Relaxed structures: Mo(110) on In2O3(110) (bixbyite structure)

The metal film is strained to fit the substrate, and the learned potential PET-MAD placed it. DFT then relaxed the substrate's upper half and the film's two nearest planes, with the rest of the film rigid.

The substrate's slab alone (64 In and 96 O atoms), relaxed in r2SCAN+rVV10:
160
Lattice="5.8477 8.2699 0 -11.6955 8.2699 0 0 0 33.0779" pbc="T T F"
O -5.221 8.37 5.5
O 3.55 8.37 5.5
O -7.953 10.324 5.559
O 0.818 10.324 5.559
O -0.337 2.392 5.707
O -2.67 5.756 5.714
O -3.261 10.662 5.707
O -5.594 14.026 5.714
In -10.026 10.097 5.794
In -1.255 10.097 5.794
In -1.456 4.133 5.922
In -7.319 8.248 5.914
In 1.453 8.248 5.914
In -4.379 12.403 5.922
O -6.766 6.178 6.046
O 2.005 6.178 6.046
O -9.488 8.102 6.023
O -0.717 8.102 6.023
In -4.64 6.4 6.093
In 4.131 6.4 6.093
In -1.639 1.166 7.237
In -4.563 9.436 7.237
O -0.419 5.175 7.426
O -3.342 13.445 7.426
O 1.941 2.932 7.524
O -2.481 3.176 7.482
In -1.666 6.943 7.495
O -0.983 11.202 7.524
O -5.404 11.446 7.482
In -4.59 15.213 7.495
In -7.52 11.087 7.577
In 1.252 11.087 7.577
O -4.889 4.915 7.729
O -3.724 7.526 7.733
O 5.048 7.526 7.733
O -7.813 13.185 7.729
In -7.096 5.075 7.827
In 1.675 5.075 7.827
O -6.687 9.05 7.808
O 2.084 9.05 7.808
O -9.633 8.266 9.02
O -0.861 8.266 9.02
O -0.692 1.842 9.082
O -3.615 10.112 9.082
In -1.258 3.982 9.168
In -4.182 12.252 9.168
O -6.516 6.555 9.336
O 2.256 6.555 9.336
In 1.457 2.078 9.428
O -2.23 5.849 9.417
In -4.37 6.202 9.388
In -1.467 10.348 9.428
O -5.154 14.119 9.417
In -7.294 14.472 9.388
In -7.517 8.417 9.639
In 1.255 8.417 9.639
O 0.834 4.162 9.713
O -8.092 10.565 9.661
O 0.68 10.565 9.661
O -2.09 12.432 9.713
In -1.653 7.364 10.9
In -4.577 15.634 10.9
O -2.061 3.374 11.035
O -4.986 4.893 11.02
O -4.985 11.644 11.035
O -7.909 13.163 11.02
O -3.862 7.481 11.066
O 4.91 7.481 11.066
In -1.264 1.314 11.177
In -7.112 5.449 11.177
In 1.66 5.449 11.177
In -4.188 9.584 11.177
O -8.345 7.261 11.34
O 0.427 7.261 11.34
O -6.275 9.175 11.279
O 2.497 9.175 11.279
O -10.742 9.514 11.336
O -1.97 9.514 11.336
In -4.188 2.961 11.419
In -7.112 11.231 11.419
O 0.69 4.238 12.645
O -2.234 12.508 12.645
In -4.191 6.062 12.721
O -1.971 6.225 12.682
In -7.115 14.332 12.721
O -4.895 14.495 12.682
O -8.338 10.179 12.915
O 0.434 10.179 12.915
In -1.461 4.126 12.992
O -6.278 6.359 13.011
O 2.493 6.359 13.011
In -7.303 8.271 12.972
In 1.469 8.271 12.972
In -4.385 12.395 12.992
O -0.935 2.024 13.232
In 1.277 2.2 13.238
O -3.859 10.294 13.232
In -1.647 10.47 13.238
O -3.612 4.016 13.294
O -6.536 12.286 13.294
In 1.253 5.303 14.493
In -1.671 13.573 14.493
O -3.884 7.039 14.588
O 4.888 7.039 14.588
O -8.353 7.38 14.648
O 0.418 7.38 14.648
O -6.254 9.285 14.608
O 2.518 9.285 14.608
In -1.661 6.954 14.709
In -4.585 15.224 14.709
In -7.5 11.094 14.766
In 1.271 11.094 14.766
O 2.084 3.379 14.934
O -0.859 4.886 14.935
O -10.732 9.067 14.923
O -1.961 9.067 14.923
O -0.84 11.649 14.934
O -3.783 13.156 14.935
In -1.243 0.892 14.988
In -4.167 9.162 14.988
O -3.714 4.145 16.221
O -6.505 6.028 16.187
O 2.267 6.028 16.187
O -6.638 12.415 16.221
In -7.09 8.144 16.315
In 1.681 8.144 16.315
O -0.637 2.448 16.478
O -3.561 10.718 16.478
In -4.378 6.211 16.571
In 4.393 6.211 16.571
O -8.072 9.988 16.621
O 0.699 9.988 16.621
In -10.198 10.351 16.639
In -1.427 10.351 16.639
O -2.247 6.461 16.749
O -5.171 14.731 16.749
In -1.642 4.295 16.88
O -4.98 8.274 16.906
O 3.792 8.275 16.906
In -4.566 12.565 16.88
In -4.599 3.344 18.049
In -7.523 11.614 18.049
In -1.234 1.371 18.214
O 2.065 3.37 18.191
In -7.084 5.436 18.195
In 1.688 5.436 18.195
O -7.791 7.514 18.23
O 0.981 7.514 18.23
In -4.157 9.642 18.214
O -0.859 11.639 18.191
In -9.831 7.216 18.275
In -1.059 7.216 18.275
O -10.959 8.963 18.341
O -2.187 8.963 18.341
O -0.436 5.19 18.39
O -3.36 13.46 18.39
O -2.602 2.869 18.511
O -4.944 5.438 18.484
O 3.828 5.438 18.484
O -5.526 11.139 18.511

The strained film alone (88 Mo atoms), relaxed in r2SCAN+rVV10:
88
Lattice="5.8477 8.2699 0 -11.6955 8.2699 0 0 0 33.0779" pbc="T T F"
Mo -0.35 1.124 20.691
Mo -2.742 2.252 20.691
Mo -0.084 3.755 20.691
Mo -2.476 4.883 20.691
Mo 2.574 5.259 20.691
Mo -4.868 6.011 20.691
Mo 0.182 6.387 20.691
Mo -7.26 7.138 20.691
Mo -2.21 7.514 20.691
Mo 2.84 7.89 20.691
Mo -9.653 8.266 20.691
Mo -4.602 8.642 20.691
Mo 0.448 9.018 20.691
Mo -6.995 9.77 20.691
Mo -1.944 10.146 20.691
Mo -9.387 10.898 20.691
Mo -4.337 11.273 20.691
Mo 0.714 11.649 20.691
Mo -6.729 12.401 20.691
Mo -1.679 12.777 20.691
Mo -4.071 13.905 20.691
Mo -6.463 15.033 20.691
Mo 0.97 1.87 22.897
Mo -1.422 2.998 22.897
Mo -3.815 4.126 22.897
Mo 1.236 4.502 22.897
Mo -6.207 5.254 22.897
Mo -1.157 5.629 22.897
Mo 3.894 6.005 22.897
Mo -8.599 6.381 22.897
Mo -3.549 6.757 22.897
Mo 1.501 7.133 22.897
Mo -5.941 7.885 22.897
Mo -0.891 8.261 22.897
Mo 4.16 8.637 22.897
Mo -8.333 9.013 22.897
Mo -3.283 9.388 22.897
Mo 1.767 9.764 22.897
Mo -5.675 10.516 22.897
Mo -0.625 10.892 22.897
Mo -8.068 11.644 22.897
Mo -3.017 12.02 22.897
Mo -5.41 13.148 22.897
Mo -5.144 15.779 22.897
Mo -0.357 1.12 25.165
Mo -2.749 2.248 25.165
Mo -0.091 3.751 25.165
Mo -2.483 4.879 25.165
Mo 2.567 5.255 25.165
Mo -4.876 6.007 25.165
Mo 0.175 6.383 25.165
Mo -7.268 7.134 25.165
Mo -2.218 7.51 25.165
Mo 2.833 7.886 25.165
Mo -9.66 8.262 25.165
Mo -4.61 8.638 25.165
Mo 0.44 9.014 25.165
Mo -7.002 9.766 25.165
Mo -1.952 10.142 25.165
Mo -9.394 10.893 25.165
Mo -4.344 11.269 25.165
Mo 0.706 11.645 25.165
Mo -6.736 12.397 25.165
Mo -1.686 12.773 25.165
Mo -4.078 13.901 25.165
Mo -6.471 15.029 25.165
Mo 0.972 1.872 27.387
Mo -1.42 3 27.387
Mo -3.813 4.127 27.387
Mo 1.238 4.503 27.387
Mo -6.205 5.255 27.387
Mo -1.154 5.631 27.387
Mo 3.896 6.007 27.387
Mo -8.597 6.383 27.387
Mo -3.547 6.759 27.387
Mo 1.504 7.134 27.387
Mo -5.939 7.886 27.387
Mo -0.889 8.262 27.387
Mo 4.162 8.638 27.387
Mo -8.331 9.014 27.387
Mo -3.281 9.39 27.387
Mo 1.769 9.766 27.387
Mo -5.673 10.518 27.387
Mo -0.623 10.894 27.387
Mo -8.065 11.645 27.387
Mo -3.015 12.021 27.387
Mo -5.407 13.149 27.387
Mo -5.142 15.78 27.387
